Relaxed structures from a DFT study of a vacancy of Ga next to a vacancy of N in GaN (P63mc)

They can include metastable forms and reference structures, such as a clean host or a free molecule. Learned potentials proposed many of the starting structures, and made any amorphous part.

A periodic cell (77 Ga and 77 N atoms, charge +3, net moment 1 μB), relaxed in HSE06:
154
Lattice="11.1438 -2.7574 5.1846 -1.592 -8.2721 10.3692 6.3679 -5.5148 -10.3692" pbc="T T T"
N 7.96 -6.447 -8.428
Ga 6.401 -7.383 -7.744
N 6.376 -7.356 -5.816
N 9.548 -7.352 -5.831
N 12.728 -7.359 -5.841
N 4.776 -4.597 -5.589
Ga 6.378 -9.205 -5.189
Ga 4.769 -6.495 -5.173
Ga 11.144 -6.438 -5.186
Ga 7.961 -6.467 -5.148
N 15.919 -9.424 -3.31
N 6.381 -9.183 -3.236
N 9.55 -9.191 -3.235
N 12.725 -9.196 -3.239
N 4.776 -6.442 -3.227
N 7.96 -6.43 -3.221
N 11.133 -6.434 -3.236
N 3.18 -3.678 -3.228
N 6.379 -3.672 -3.241
Ga 4.778 -10.059 -2.654
Ga 7.968 -10.108 -2.598
Ga 11.131 -10.117 -2.595
Ga 14.27 -10.129 -2.572
Ga 9.548 -7.359 -2.587
Ga 12.687 -7.391 -2.57
Ga 6.371 -7.348 -2.586
Ga 4.778 -4.597 -2.601
Ga 7.967 -4.594 -2.585
N 4.779 -4.598 -0.65
N 6.386 -12.88 -0.642
N 4.775 -10.089 -0.644
N 7.958 -10.113 -0.638
N 11.141 -10.109 -0.642
N 14.317 -10.112 -0.638
N 3.183 -7.351 -0.637
N 6.367 -7.356 -0.637
N 9.549 -7.357 -0.64
N 12.726 -7.359 -0.637
N 7.958 -4.597 -0.642
N 11.145 -4.601 -0.64
N 3.185 -1.84 -0.637
Ga 4.774 -11.95 -0.489
Ga 14.317 -11.954 -0.01
Ga 7.978 -11.94 -0.019
Ga 11.145 -11.943 -0.011
Ga 6.385 -9.183 -0.02
Ga 9.556 -9.19 -0.001
Ga 12.726 -9.194 0.011
Ga 4.776 -6.43 -0.01
Ga 7.963 -6.433 -0.011
Ga 11.131 -6.437 0.001
Ga 14.272 -6.412 0.01
Ga 3.187 -3.687 -0.014
Ga 6.366 -3.68 -0.008
Ga 9.55 -3.685 -0.013
Ga 1.592 -0.942 -0.024
N 9.544 -14.703 1.95
N 7.968 -11.938 1.944
N 11.154 -11.937 1.944
N 14.322 -11.936 1.944
N 3.175 -9.187 1.94
N 6.381 -9.197 1.944
N 1.577 -6.431 1.948
N 4.778 -6.443 1.949
N 7.972 -6.434 1.942
N 11.144 -6.439 1.95
N 3.186 -3.697 1.942
N 6.365 -3.682 1.944
N 9.551 -3.69 1.945
N 9.546 -9.194 1.954
N 12.731 -9.188 1.957
Ga 9.617 -12.874 2.593
Ga 12.74 -12.859 2.575
Ga 7.98 -10.101 2.617
Ga 11.144 -10.102 2.594
Ga 14.318 -10.099 2.593
Ga 9.559 -7.354 2.593
Ga 12.73 -7.355 2.595
Ga 3.161 -7.293 2.592
Ga 6.396 -7.3 2.593
Ga 1.591 -4.599 2.59
Ga 4.783 -4.601 2.589
Ga 7.954 -4.598 2.577
Ga 11.147 -4.607 2.576
Ga 3.225 -1.895 2.592
Ga 6.36 -1.849 2.577
Ga 6.708 -13.065 2.723
Ga 4.775 -9.723 2.723
N 14.305 -15.636 4.542
N 9.554 -12.868 4.542
N 12.738 -12.86 4.53
N 11.141 -10.109 4.546
N 3.189 -7.361 4.538
N 6.37 -7.356 4.54
N 12.735 -7.352 4.545
N 9.552 -7.35 4.546
N 1.599 -4.597 4.54
N 4.776 -4.599 4.54
N 7.952 -4.597 4.529
N 11.15 -4.596 4.531
N 6.385 -12.871 4.553
N 1.594 -10.104 4.552
N 4.781 -10.098 4.554
N 7.964 -10.109 4.555
Ga 12.715 -14.698 5.128
Ga 9.549 -3.696 5.128
Ga 4.815 -11.929 5.192
Ga 7.999 -11.926 5.221
Ga 11.147 -11.94 5.184
Ga 14.311 -11.936 5.16
Ga 3.157 -9.178 5.222
Ga 6.406 -9.171 5.221
Ga 9.563 -9.181 5.192
Ga 12.73 -9.187 5.175
Ga 1.598 -6.43 5.177
Ga 4.779 -6.431 5.186
Ga 7.965 -6.43 5.184
Ga 11.144 -6.438 5.179
Ga 3.189 -3.684 5.184
Ga 6.364 -3.68 5.175
N 12.528 -14.587 7.058
N 11.14 -11.938 7.14
N 3.186 -9.193 7.15
N 9.547 -9.186 7.144
N 1.607 -6.431 7.132
N 4.777 -6.437 7.134
N 7.956 -6.44 7.138
N 11.146 -6.438 7.138
N 7.965 -11.945 7.151
N 6.37 -9.194 7.15
Ga 0.044 -7.378 7.715
Ga 9.554 -12.873 7.781
Ga 12.725 -12.822 7.81
Ga 1.596 -10.119 7.782
Ga 4.778 -10.109 7.785
Ga 7.965 -10.106 7.794
Ga 11.13 -10.099 7.785
Ga 3.196 -7.352 7.779
Ga 6.362 -7.354 7.78
Ga 9.548 -7.353 7.782
N 4.773 -10.114 9.73
N 7.962 -10.109 9.749
N 11.143 -10.106 9.744
N 3.183 -7.354 9.732
N 6.363 -7.354 9.728
N 9.552 -7.352 9.743
Ga 11.13 -11.947 10.364
Ga 3.185 -9.194 10.361
Ga 6.358 -9.19 10.356
Ga 9.55 -9.189 10.373
N 11.15 -11.962 12.316
N 6.352 -9.185 12.315
N 9.552 -9.19 12.377
Ga 7.917 -10.135 12.888

A periodic cell (77 Ga and 77 N atoms, charge +1, net moment 1 μB), relaxed in HSE06:
154
Lattice="11.1438 -2.7574 5.1846 -1.592 -8.2721 10.3692 6.3679 -5.5148 -10.3692" pbc="T T T"
N 7.96 -6.443 -8.426
Ga 6.388 -7.365 -7.73
N 6.378 -7.358 -5.807
N 9.55 -7.352 -5.827
N 12.727 -7.36 -5.849
N 4.804 -4.608 -5.742
Ga 6.372 -9.192 -5.186
Ga 4.774 -6.392 -5.202
Ga 11.155 -6.441 -5.168
Ga 7.957 -6.464 -5.141
N 15.921 -9.429 -3.32
N 6.379 -9.188 -3.229
N 9.545 -9.192 -3.231
N 12.722 -9.188 -3.24
N 4.774 -6.455 -3.217
N 7.956 -6.434 -3.211
N 11.123 -6.441 -3.228
N 3.176 -3.675 -3.234
N 6.392 -3.665 -3.227
Ga 4.772 -10.062 -2.651
Ga 7.966 -10.108 -2.594
Ga 11.142 -10.099 -2.594
Ga 14.278 -10.1 -2.567
Ga 9.558 -7.353 -2.584
Ga 6.36 -7.345 -2.586
Ga 12.788 -7.331 -2.605
Ga 4.778 -4.597 -2.639
Ga 7.963 -4.589 -2.587
N 4.777 -4.597 -0.658
N 6.376 -12.875 -0.639
N 4.772 -10.093 -0.641
N 7.956 -10.113 -0.631
N 11.14 -10.107 -0.639
N 14.323 -10.107 -0.634
N 3.179 -7.351 -0.635
N 6.367 -7.36 -0.628
N 9.551 -7.357 -0.632
N 12.736 -7.354 -0.643
N 7.959 -4.599 -0.637
N 11.146 -4.601 -0.641
N 3.181 -1.835 -0.638
Ga 4.75 -11.956 -0.474
Ga 14.378 -6.471 -0.056
Ga 7.97 -11.942 -0.013
Ga 11.146 -11.939 -0.01
Ga 14.321 -11.935 -0.01
Ga 6.377 -9.187 -0.011
Ga 9.558 -9.188 0.002
Ga 12.737 -9.177 -0.003
Ga 4.772 -6.427 -0.014
Ga 7.966 -6.436 -0.009
Ga 11.159 -6.443 -0.011
Ga 3.188 -3.686 -0.023
Ga 6.362 -3.681 -0.017
Ga 9.555 -3.689 -0.017
Ga 1.588 -0.94 -0.022
N 9.543 -14.701 1.949
N 11.148 -11.939 1.944
N 14.318 -11.94 1.945
N 3.167 -9.179 1.941
N 7.965 -6.439 1.947
N 11.139 -6.439 1.949
N 3.185 -3.692 1.94
N 6.362 -3.681 1.939
N 9.547 -3.691 1.939
N 7.957 -11.942 1.951
N 6.367 -9.209 1.953
N 9.54 -9.197 1.959
N 12.728 -9.189 1.955
N 1.575 -6.424 1.95
N 4.773 -6.442 1.951
Ga 9.611 -12.874 2.604
Ga 12.737 -12.864 2.586
Ga 7.971 -10.104 2.624
Ga 11.147 -10.102 2.596
Ga 14.323 -10.096 2.589
Ga 9.559 -7.352 2.594
Ga 3.152 -7.308 2.592
Ga 6.385 -7.309 2.596
Ga 12.742 -7.346 2.581
Ga 1.588 -4.594 2.592
Ga 4.781 -4.6 2.589
Ga 7.95 -4.598 2.576
Ga 11.145 -4.607 2.572
Ga 3.221 -1.89 2.597
Ga 6.362 -1.846 2.587
Ga 6.687 -13.063 2.743
Ga 4.748 -9.752 2.732
N 14.291 -15.636 4.514
N 9.557 -12.866 4.548
N 12.738 -12.859 4.524
N 1.595 -10.111 4.545
N 11.139 -10.109 4.548
N 3.186 -7.358 4.543
N 6.369 -7.356 4.545
N 9.55 -7.347 4.549
N 12.73 -7.35 4.544
N 1.595 -4.596 4.545
N 4.774 -4.599 4.54
N 7.95 -4.596 4.525
N 11.145 -4.592 4.529
N 6.394 -12.87 4.572
N 4.785 -10.1 4.565
N 7.965 -10.108 4.562
Ga 9.542 -3.677 5.134
Ga 12.703 -14.691 5.233
Ga 4.732 -11.982 5.171
Ga 7.993 -11.931 5.23
Ga 11.155 -11.947 5.202
Ga 14.301 -11.939 5.17
Ga 3.148 -9.193 5.21
Ga 6.393 -9.182 5.223
Ga 9.563 -9.18 5.197
Ga 12.728 -9.185 5.176
Ga 1.595 -6.431 5.178
Ga 4.775 -6.431 5.188
Ga 7.962 -6.424 5.19
Ga 11.144 -6.431 5.182
Ga 3.187 -3.681 5.188
Ga 6.364 -3.67 5.182
N 12.656 -14.657 7.085
N 11.142 -11.923 7.147
N 3.184 -9.191 7.149
N 9.547 -9.176 7.148
N 1.603 -6.432 7.137
N 4.774 -6.431 7.138
N 7.952 -6.43 7.142
N 11.147 -6.43 7.141
N 7.97 -11.943 7.159
N 6.372 -9.187 7.155
Ga 0.035 -7.378 7.715
Ga 9.57 -12.88 7.774
Ga 12.724 -12.933 7.775
Ga 1.594 -10.132 7.768
Ga 4.778 -10.117 7.779
Ga 7.967 -10.105 7.792
Ga 11.132 -10.108 7.786
Ga 3.194 -7.354 7.777
Ga 6.364 -7.346 7.78
Ga 9.546 -7.342 7.783
N 4.77 -10.108 9.73
N 7.96 -10.108 9.747
N 11.141 -10.107 9.748
N 3.179 -7.351 9.734
N 9.551 -7.351 9.744
N 6.364 -7.348 9.729
Ga 11.149 -11.966 10.351
Ga 3.182 -9.193 10.361
Ga 6.357 -9.186 10.354
Ga 9.551 -9.189 10.372
N 11.146 -11.959 12.314
N 6.347 -9.184 12.304
N 9.547 -9.19 12.369
Ga 7.908 -10.134 12.894

A periodic cell (77 Ga and 77 N atoms), relaxed in HSE06:
154
Lattice="11.1438 -2.7574 5.1846 -1.592 -8.2721 10.3692 6.3679 -5.5148 -10.3692" pbc="T T T"
N 7.968 -6.46 -8.426
Ga 6.311 -7.341 -7.775
N 6.376 -7.359 -5.819
N 9.552 -7.354 -5.826
N 12.728 -7.36 -5.85
N 4.796 -4.584 -5.684
Ga 6.371 -9.184 -5.198
Ga 7.948 -6.47 -5.154
Ga 4.775 -6.385 -5.229
Ga 11.158 -6.445 -5.167
N 15.939 -9.318 -3.288
N 6.379 -9.192 -3.232
N 9.55 -9.195 -3.228
N 12.732 -9.189 -3.239
N 4.774 -6.457 -3.222
N 7.954 -6.436 -3.217
N 11.119 -6.441 -3.227
N 3.166 -3.668 -3.224
N 6.398 -3.661 -3.218
Ga 4.771 -10.067 -2.654
Ga 4.775 -4.597 -2.655
Ga 7.967 -10.108 -2.596
Ga 11.162 -10.097 -2.596
Ga 14.372 -10.053 -2.61
Ga 9.556 -7.354 -2.589
Ga 6.356 -7.346 -2.594
Ga 12.797 -7.336 -2.609
Ga 7.964 -4.592 -2.589
N 4.778 -4.598 -0.665
N 6.373 -12.874 -0.637
N 4.772 -10.1 -0.64
N 7.956 -10.114 -0.631
N 11.141 -10.107 -0.639
N 14.326 -10.104 -0.644
N 3.18 -7.352 -0.638
N 6.367 -7.363 -0.631
N 9.549 -7.358 -0.635
N 12.735 -7.351 -0.644
N 7.96 -4.602 -0.639
N 11.145 -4.599 -0.644
N 3.184 -1.834 -0.636
Ga 4.736 -11.969 -0.461
Ga 7.965 -11.944 -0.011
Ga 11.147 -11.938 -0.01
Ga 14.323 -11.924 -0.023
Ga 6.375 -9.189 -0.013
Ga 9.56 -9.188 0
Ga 12.748 -9.179 -0.015
Ga 14.369 -6.459 -0.046
Ga 4.773 -6.427 -0.019
Ga 7.965 -6.437 -0.009
Ga 11.158 -6.443 -0.013
Ga 3.188 -3.688 -0.025
Ga 6.362 -3.682 -0.019
Ga 9.555 -3.689 -0.018
Ga 1.581 -0.945 -0.015
N 11.145 -11.94 1.945
N 14.318 -11.941 1.941
N 3.169 -9.177 1.941
N 4.777 -6.443 1.948
N 7.966 -6.439 1.944
N 11.136 -6.439 1.945
N 3.193 -3.698 1.939
N 6.366 -3.682 1.935
N 9.548 -3.692 1.931
N 9.544 -14.704 1.952
N 7.949 -11.946 1.954
N 6.366 -9.21 1.953
N 9.539 -9.198 1.958
N 12.728 -9.189 1.951
N 1.582 -6.431 1.951
Ga 9.607 -12.878 2.604
Ga 12.739 -12.866 2.584
Ga 7.97 -10.107 2.623
Ga 11.148 -10.102 2.595
Ga 14.325 -10.096 2.582
Ga 9.559 -7.351 2.597
Ga 3.157 -7.308 2.592
Ga 6.388 -7.308 2.599
Ga 12.736 -7.346 2.584
Ga 1.59 -4.595 2.592
Ga 4.787 -4.6 2.59
Ga 7.957 -4.596 2.587
Ga 11.141 -4.605 2.582
Ga 3.212 -1.894 2.596
Ga 6.364 -1.848 2.588
Ga 6.67 -13.077 2.735
Ga 4.748 -9.753 2.733
N 14.286 -15.646 4.506
N 9.557 -12.867 4.548
N 12.738 -12.858 4.521
N 1.591 -10.099 4.548
N 11.139 -10.108 4.546
N 3.188 -7.357 4.544
N 6.371 -7.355 4.544
N 12.73 -7.353 4.545
N 9.55 -7.346 4.548
N 1.6 -4.598 4.548
N 4.776 -4.599 4.54
N 7.95 -4.595 4.519
N 11.152 -4.595 4.521
N 6.392 -12.869 4.568
N 4.787 -10.094 4.568
N 7.965 -10.108 4.561
Ga 12.714 -14.699 5.236
Ga 4.736 -11.975 5.179
Ga 7.99 -11.934 5.226
Ga 11.157 -11.948 5.202
Ga 14.301 -11.942 5.167
Ga 3.147 -9.191 5.213
Ga 6.395 -9.176 5.225
Ga 9.564 -9.176 5.198
Ga 12.729 -9.185 5.177
Ga 1.595 -6.429 5.179
Ga 4.779 -6.43 5.19
Ga 7.967 -6.411 5.203
Ga 11.143 -6.423 5.196
Ga 3.191 -3.681 5.189
Ga 6.376 -3.672 5.186
Ga 9.548 -3.695 5.236
N 12.624 -14.619 7.08
N 11.135 -11.908 7.146
N 9.544 -9.175 7.147
N 11.166 -6.454 7.145
N 1.601 -6.434 7.139
N 4.771 -6.432 7.14
N 7.942 -6.44 7.145
N 7.968 -11.943 7.156
N 3.183 -9.19 7.152
N 6.367 -9.189 7.157
Ga 0.029 -7.376 7.719
Ga 9.571 -12.881 7.77
Ga 12.715 -12.917 7.777
Ga 1.588 -10.127 7.774
Ga 4.778 -10.115 7.783
Ga 7.966 -10.103 7.789
Ga 11.129 -10.098 7.785
Ga 3.194 -7.352 7.779
Ga 6.371 -7.34 7.779
Ga 9.546 -7.327 7.772
N 4.77 -10.107 9.733
N 7.959 -10.108 9.743
N 11.14 -10.102 9.747
N 3.177 -7.35 9.736
N 9.55 -7.351 9.74
N 6.362 -7.349 9.731
Ga 11.145 -11.959 10.354
Ga 3.181 -9.194 10.366
Ga 6.358 -9.184 10.355
Ga 9.548 -9.184 10.369
N 11.143 -11.956 12.314
N 6.348 -9.185 12.303
N 9.545 -9.192 12.363
Ga 7.906 -10.141 12.907

A periodic cell (77 Ga and 77 N atoms, charge -1, net moment 1 μB), relaxed in HSE06:
154
Lattice="11.1438 -2.7574 5.1846 -1.592 -8.2721 10.3692 6.3679 -5.5148 -10.3692" pbc="T T T"
N 7.957 -6.424 -8.422
Ga 6.322 -7.337 -7.78
N 6.378 -7.362 -5.82
N 9.554 -7.352 -5.826
N 12.732 -7.362 -5.848
N 4.793 -4.588 -5.664
Ga 6.372 -9.186 -5.195
Ga 4.777 -6.391 -5.228
Ga 7.951 -6.448 -5.182
Ga 11.159 -6.444 -5.17
N 15.935 -9.336 -3.286
N 6.374 -9.198 -3.23
N 9.55 -9.196 -3.231
N 12.731 -9.194 -3.238
N 4.773 -6.461 -3.219
N 7.953 -6.434 -3.23
N 11.118 -6.442 -3.227
N 3.163 -3.666 -3.22
N 6.396 -3.665 -3.209
Ga 4.773 -4.599 -2.656
Ga 4.774 -10.098 -2.625
Ga 7.966 -10.111 -2.598
Ga 11.159 -10.102 -2.597
Ga 14.369 -10.063 -2.608
Ga 6.359 -7.351 -2.599
Ga 9.551 -7.352 -2.595
Ga 12.792 -7.339 -2.607
Ga 7.967 -4.594 -2.591
N 4.777 -4.598 -0.663
N 6.374 -12.867 -0.634
N 4.78 -10.106 -0.636
N 7.963 -10.112 -0.638
N 11.144 -10.111 -0.639
N 14.326 -10.112 -0.641
N 3.184 -7.358 -0.636
N 6.371 -7.359 -0.636
N 9.55 -7.356 -0.639
N 12.733 -7.354 -0.641
N 7.966 -4.6 -0.637
N 11.147 -4.596 -0.644
N 3.186 -1.832 -0.637
Ga 4.76 -11.958 -0.179
Ga 7.97 -11.944 -0.006
Ga 11.148 -11.944 -0.007
Ga 14.328 -11.932 -0.016
Ga 6.38 -9.188 -0.007
Ga 9.562 -9.188 -0.003
Ga 12.75 -9.183 -0.012
Ga 14.367 -6.459 -0.044
Ga 4.776 -6.429 -0.017
Ga 7.965 -6.436 -0.005
Ga 11.157 -6.44 -0.013
Ga 3.189 -3.683 -0.02
Ga 6.364 -3.683 -0.02
Ga 9.558 -3.681 -0.009
Ga 1.584 -0.935 -0.007
N 14.325 -11.951 1.946
N 11.142 -11.947 1.947
N 3.196 -9.208 1.947
N 4.779 -6.438 1.947
N 7.962 -6.439 1.948
N 11.138 -6.436 1.946
N 3.191 -3.677 1.944
N 6.367 -3.681 1.934
N 9.552 -3.679 1.943
N 9.549 -14.704 1.95
N 7.964 -11.943 1.951
N 6.378 -9.198 1.95
N 9.552 -9.192 1.955
N 12.733 -9.192 1.953
N 1.603 -6.444 1.955
Ga 6.462 -12.923 2.637
Ga 9.576 -12.876 2.602
Ga 12.738 -12.87 2.587
Ga 7.973 -10.106 2.604
Ga 11.151 -10.108 2.593
Ga 14.329 -10.108 2.585
Ga 4.779 -10.013 2.635
Ga 3.185 -7.353 2.592
Ga 6.375 -7.333 2.596
Ga 9.557 -7.348 2.596
Ga 12.737 -7.348 2.587
Ga 1.601 -4.602 2.591
Ga 4.781 -4.595 2.587
Ga 7.958 -4.594 2.587
Ga 11.144 -4.6 2.586
Ga 3.191 -1.849 2.594
Ga 6.367 -1.847 2.588
N 14.321 -15.629 4.542
N 6.379 -12.862 4.544
N 9.559 -12.869 4.548
N 12.741 -12.86 4.523
N 1.591 -10.101 4.547
N 4.789 -10.112 4.543
N 7.968 -10.108 4.55
N 11.144 -10.11 4.546
N 3.191 -7.36 4.545
N 6.372 -7.354 4.544
N 12.733 -7.356 4.547
N 9.553 -7.346 4.548
N 1.601 -4.602 4.549
N 4.777 -4.599 4.54
N 7.953 -4.594 4.521
N 11.155 -4.596 4.523
Ga 12.724 -14.704 5.24
Ga 4.741 -11.974 5.181
Ga 11.158 -11.952 5.199
Ga 14.311 -11.95 5.177
Ga 7.976 -11.944 5.198
Ga 3.17 -9.203 5.186
Ga 6.381 -9.187 5.196
Ga 9.562 -9.18 5.191
Ga 12.736 -9.19 5.182
Ga 1.597 -6.436 5.179
Ga 4.78 -6.433 5.185
Ga 7.965 -6.414 5.199
Ga 11.146 -6.423 5.197
Ga 3.19 -3.677 5.184
Ga 6.377 -3.673 5.186
Ga 9.551 -3.689 5.24
N 12.615 -14.623 7.083
N 7.968 -11.947 7.141
N 11.139 -11.911 7.144
N 3.187 -9.195 7.139
N 6.366 -9.194 7.141
N 9.55 -9.178 7.142
N 11.173 -6.459 7.144
N 1.596 -6.438 7.139
N 4.771 -6.435 7.138
N 7.94 -6.447 7.143
Ga 0.007 -7.361 7.747
Ga 9.572 -12.878 7.765
Ga 12.727 -12.918 7.773
Ga 1.589 -10.12 7.771
Ga 4.78 -10.116 7.78
Ga 7.965 -10.107 7.774
Ga 11.139 -10.1 7.779
Ga 3.19 -7.358 7.773
Ga 6.37 -7.35 7.775
Ga 9.55 -7.329 7.767
N 4.775 -10.106 9.734
N 7.961 -10.11 9.73
N 11.143 -10.103 9.738
N 3.183 -7.352 9.73
N 6.366 -7.355 9.731
N 9.553 -7.351 9.732
Ga 11.15 -11.955 10.357
Ga 3.184 -9.192 10.367
Ga 6.367 -9.19 10.364
Ga 9.551 -9.186 10.362
N 11.143 -11.946 12.317
N 6.364 -9.193 12.315
N 9.548 -9.192 12.331
Ga 7.943 -10.121 12.949

A periodic cell (77 Ga and 77 N atoms), relaxed in HSE06:
154
Lattice="11.1438 -2.7574 5.1846 -1.592 -8.2721 10.3692 6.3679 -5.5148 -10.3692" pbc="T T T"
N 8.003 -6.441 -8.407
Ga 6.344 -7.305 -7.769
N 9.567 -7.353 -5.813
N 6.387 -7.35 -5.813
N 12.741 -7.342 -5.838
N 4.781 -4.593 -5.821
Ga 9.567 -9.185 -5.166
Ga 4.741 -6.457 -5.224
Ga 7.968 -6.433 -5.181
Ga 11.159 -6.44 -5.162
Ga 6.392 -9.154 -5.149
N 12.606 -9.14 -3.283
N 16.048 -9.145 -3.279
N 6.353 -9.187 -3.212
N 9.511 -9.198 -3.219
N 4.797 -6.426 -3.217
N 7.968 -6.429 -3.222
N 11.14 -6.409 -3.217
N 3.189 -3.671 -3.235
N 6.377 -3.677 -3.237
Ga 4.766 -10.111 -2.574
Ga 7.945 -10.102 -2.579
Ga 11.171 -10.062 -2.587
Ga 9.566 -7.355 -2.597
Ga 12.756 -7.415 -2.605
Ga 15.903 -7.42 -2.603
Ga 6.369 -7.339 -2.587
Ga 4.775 -4.605 -2.607
Ga 7.966 -4.598 -2.595
N 3.182 -7.354 -0.66
N 6.364 -12.869 -0.629
N 4.776 -10.113 -0.625
N 7.953 -10.113 -0.627
N 11.133 -10.11 -0.63
N 6.375 -7.351 -0.62
N 12.74 -7.352 -0.64
N 9.552 -7.349 -0.627
N 4.777 -4.588 -0.647
N 7.963 -4.591 -0.634
N 11.149 -4.588 -0.64
N 3.187 -1.83 -0.644
N 14.331 -10.128 -0.493
Ga 4.763 -11.955 0.026
Ga 7.948 -11.948 0.013
Ga 11.121 -11.914 0.033
Ga 14.329 -11.896 -0.003
Ga 6.362 -9.197 -0.001
Ga 9.554 -9.194 -0.008
Ga 12.779 -9.213 -0.042
Ga 4.764 -6.432 -0.029
Ga 7.965 -6.431 -0.002
Ga 11.165 -6.44 -0.022
Ga 14.332 -6.449 -0.015
Ga 3.19 -3.666 -0.013
Ga 6.362 -3.673 -0.016
Ga 1.587 -0.92 0.017
N 9.565 -14.697 1.949
N 1.592 -6.423 1.95
N 4.765 -6.427 1.936
N 11.155 -6.425 1.941
N 3.208 -3.664 1.941
N 6.364 -3.659 1.931
N 9.568 -3.659 1.935
N 14.323 -11.984 1.969
N 4.781 -11.928 1.969
N 7.961 -11.946 1.963
N 11.143 -11.949 1.971
N 3.181 -9.185 1.954
N 6.367 -9.191 1.96
N 9.548 -9.198 1.957
N 12.717 -9.181 1.966
N 7.963 -6.421 1.993
Ga 14.329 -10.112 2.533
Ga 6.335 -7.362 2.531
Ga 9.592 -7.365 2.532
Ga 7.966 -4.529 2.542
Ga 6.356 -12.874 2.589
Ga 9.549 -12.868 2.604
Ga 12.738 -12.872 2.608
Ga 4.766 -10.116 2.591
Ga 7.957 -10.114 2.59
Ga 11.155 -10.104 2.594
Ga 3.182 -7.356 2.585
Ga 12.746 -7.357 2.58
Ga 1.659 -4.585 2.595
Ga 4.788 -4.589 2.584
Ga 11.15 -4.59 2.586
Ga 3.203 -1.827 2.604
Ga 6.367 -1.827 2.602
N 14.326 -15.615 4.534
N 6.374 -12.864 4.55
N 1.595 -10.108 4.544
N 3.181 -7.349 4.544
N 6.358 -7.347 4.544
N 9.564 -7.349 4.546
N 12.739 -7.347 4.545
N 1.593 -4.589 4.545
N 4.772 -4.6 4.521
N 11.153 -4.598 4.523
N 7.962 -4.545 4.51
N 9.55 -12.864 4.554
N 12.732 -12.866 4.555
N 4.78 -10.099 4.555
N 7.96 -10.1 4.555
N 11.138 -10.104 4.557
Ga 7.962 -6.386 4.724
Ga 12.737 -14.713 5.195
Ga 4.769 -11.96 5.167
Ga 7.959 -11.953 5.186
Ga 11.144 -11.953 5.182
Ga 14.325 -11.945 5.178
Ga 3.179 -9.191 5.178
Ga 6.367 -9.194 5.167
Ga 9.552 -9.194 5.17
Ga 12.746 -9.189 5.166
Ga 1.588 -6.425 5.182
Ga 4.758 -6.409 5.169
Ga 11.166 -6.409 5.169
Ga 6.355 -3.66 5.242
Ga 9.571 -3.662 5.245
N 12.738 -14.707 7.138
N 7.959 -11.922 7.144
N 11.145 -11.949 7.136
N 3.183 -9.182 7.138
N 6.378 -9.17 7.133
N 9.544 -9.173 7.135
N 1.566 -6.426 7.135
N 4.743 -6.423 7.126
N 11.177 -6.422 7.127
Ga 9.552 -12.87 7.776
Ga 12.742 -12.892 7.772
Ga 1.585 -10.115 7.774
Ga 4.743 -10.145 7.772
Ga 7.96 -10.107 7.797
Ga 11.18 -10.146 7.775
Ga -0.012 -7.358 7.793
Ga 3.12 -7.346 7.783
Ga 6.036 -7.498 7.915
Ga 9.887 -7.5 7.917
N 4.78 -10.101 9.719
N 7.962 -10.102 9.734
N 11.142 -10.106 9.723
N 6.357 -7.361 9.747
N 9.565 -7.362 9.75
N 3.183 -7.347 9.731
Ga 7.971 -11.951 10.359
Ga 11.151 -11.954 10.366
Ga 3.18 -9.186 10.372
Ga 6.371 -9.212 10.4
Ga 9.552 -9.212 10.403
N 11.148 -11.943 12.316
N 6.369 -9.194 12.326
N 9.554 -9.192 12.332
Ga 7.962 -10.102 12.977
